Relaxed crystal structures

MgBe2AlN3 (R3m), relaxed in HSE06:
{"group": "R3m", "cell": {"a": 2.917, "c": 22.261}, "sites": [["Mg", "3a", 0, 0, 0.3998], ["Al", "3a", 0, 0, 0.1681], ["Be", "3a", 0, 0, 0.922], ["Be", "3a", 0, 0, 0.6477], ["N", "3a", 0, 0, 0.0001], ["N", "3a", 0, 0, 0.7928], ["N", "3a", 0, 0, 0.5658]]}

MgBe5N4 (P63mc), relaxed in HSE06:
{"group": "P6_3mc", "cell": {"a": 2.894, "c": 19.773}, "sites": [["Mg", "2b", "1/3", "2/3", 0.5693], ["Be", "2a", 0, 0, 0.1669], ["Be", "2b", "1/3", "2/3", 0.2349], ["Be", "2b", "1/3", "2/3", 0.8117], ["Be", "2a", 0, 0, 0.4054], ["Be", "2b", "1/3", "2/3", 0.9762], ["N", "2a", 0, 0, 0.0046], ["N", "2b", "1/3", "2/3", 0.1484], ["N", "2a", 0, 0, 0.2635], ["N", "2b", "1/3", "2/3", 0.8908]]}

MgBe5N4 (P2/m), relaxed in HSE06:
{"group": "P2/m", "cell": {"a": 5.082, "b": 2.867, "c": 9.933, "beta": 100.28}, "sites": [["Mg", "1g", 0.5, 0, 0.5], ["Mg", "1f", 0, 0.5, 0.5], ["Be", "2m", 0.3152, 0, 0.0426], ["Be", "2m", 0.029, 0, 0.1674], ["Be", "2n", 0.5604, 0.5, 0.1757], ["Be", "2m", 0.7641, 0, 0.3106], ["Be", "2n", 0.2643, 0.5, 0.305], ["N", "2m", 0.6858, 0, 0.1261], ["N", "2n", 0.2164, 0.5, 0.1271], ["N", "2m", 0.1104, 0, 0.3524], ["N", "2n", 0.6175, 0.5, 0.3591]]}

MgBe3SiN4 (P42/m), relaxed in HSE06:
{"group": "P4_2/m", "cell": {"a": 7.15, "c": 5.716}, "sites": [["Mg", "2e", 0, 0, 0.25], ["Mg", "2b", 0.5, 0.5, 0], ["Si", "4j", 0.3109, 0.1428, 0], ["Be", "4j", 0.3059, 0.1428, 0.5], ["Be", "8k", 0.8132, 0.6371, 0.2523], ["N", "4j", 0.0902, 0.2508, 0], ["N", "4j", 0.0906, 0.2735, 0.5], ["N", "8k", 0.5923, 0.7626, 0.2496]]}

LiMg2Be8AlN8 (C2/m), relaxed in HSE06:
{"group": "C2/m", "cell": {"a": 10.062, "b": 5.793, "c": 4.954, "beta": 89.66}, "sites": [["Al", "2a", 0, 0, 0], ["Li", "2b", 0, 0.5, 0], ["Mg", "4e", 0.25, 0.25, 0], ["Be", "4i", 0.1669, 0, 0.6202], ["Be", "4i", 0.661, 0, 0.6418], ["Be", "8j", 0.4181, 0.2449, 0.634], ["N", "4i", 0.1617, 0, 0.2595], ["N", "4i", 0.6685, 0, 0.2931], ["N", "8j", 0.4186, 0.2585, 0.2688]]}

Mg3Be12Al2N12 (P-31m), relaxed in HSE06:
{"group": "P-31m", "cell": {"a": 5.012, "c": 9.812}, "sites": [["Al", "2c", "1/3", "2/3", 0], ["Mg", "1b", 0, 0, 0.5], ["Mg", "2d", "1/3", "2/3", 0.5], ["Be", "6k", 0.687, 0, 0.173], ["Be", "6k", 0.3434, 0, 0.3081], ["N", "6k", 0.3535, 0, 0.1273], ["N", "6k", 0.6709, 0, 0.3563]]}

Be3AlN3 (P-31m), relaxed in HSE06:
{"group": "P-31m", "cell": {"a": 4.934, "c": 4.792}, "sites": [["Al", "2c", "1/3", "2/3", 0], ["Be", "6k", 0.6774, 0, 0.3567], ["N", "6k", 0.3477, 0, 0.2632]]}

LiMg3Be7BN8 (P3m1), relaxed in HSE06:
{"group": "P3m1", "cell": {"a": 5.777, "c": 5.059}, "sites": [["Li", "1a", 0, 0, 0.0175], ["Mg", "3d", 0.4986, 0.5014, 0.0026], ["B", "1c", "2/3", "1/3", 0.6179], ["Be", "3d", 0.1681, 0.8319, 0.6285], ["Be", "1b", "1/3", "2/3", 0.3727], ["Be", "3d", 0.8377, 0.1623, 0.363], ["N", "1c", "2/3", "1/3", 0.2895], ["N", "3d", 0.1676, 0.8324, 0.2796], ["N", "1b", "1/3", "2/3", 0.7274], ["N", "3d", 0.8218, 0.1782, 0.7119]]}

Li2Mg3Be12SiN12 (P-31m), relaxed in HSE06:
{"group": "P-31m", "cell": {"a": 5.006, "c": 9.766}, "sites": [["Si", "1a", 0, 0, 0], ["Li", "2c", "1/3", "2/3", 0], ["Mg", "1b", 0, 0, 0.5], ["Mg", "2d", "1/3", "2/3", 0.5], ["Be", "6k", 0.6555, 0, 0.1718], ["Be", "6k", 0.3239, 0, 0.3074], ["N", "6k", 0.3121, 0, 0.1253], ["N", "6k", 0.6627, 0, 0.3558]]}

LiMg2Be8AlN8 (C2/m), relaxed in HSE06:
{"group": "C2/m", "cell": {"a": 10.072, "b": 5.789, "c": 7.035, "beta": 135.37}, "sites": [["Al", "2a", 0, 0, 0], ["Li", "2b", 0, 0.5, 0], ["Mg", "4e", 0.25, 0.25, 0], ["Be", "4i", 0.0186, 0, 0.3737], ["Be", "4i", 0.5216, 0, 0.3632], ["Be", "8j", 0.7645, 0.2398, 0.3652], ["N", "4i", 0.2998, 0, 0.2747], ["N", "4i", 0.8067, 0, 0.2764], ["N", "8j", 0.5531, 0.2584, 0.2683]]}

LiMg2Be8AlN8 (P312), relaxed in HSE06:
{"group": "P312", "cell": {"a": 5.023, "c": 19.752}, "sites": [["Al", "1a", 0, 0, 0], ["Li", "1c", "1/3", "2/3", 0], ["Mg", "1e", "2/3", "1/3", 0], ["Li", "2g", 0, 0, 0.2489], ["Al", "2h", "1/3", "2/3", 0.2471], ["Mg", "2i", "2/3", "1/3", 0.2478], ["Mg", "1b", 0, 0, 0.5], ["Mg", "1d", "1/3", "2/3", 0.5], ["Mg", "1f", "2/3", "1/3", 0.5], ["Be", "6l", 0.6511, 0.9896, 0.0906], ["Be", "6l", 0.3227, 1.0053, 0.1571], ["Be", "6l", 0.6747, 0.0015, 0.3385], ["Be", "6l", 0.3361, 0.997, 0.4047], ["N", "6l", 0.3233, 0.0054, 0.067], ["N", "6l", 0.6509, 0.9899, 0.1807], ["N", "6l", 0.3369, 0.9912, 0.3147], ["N", "6l", 0.6691, 0.0014, 0.4288]]}
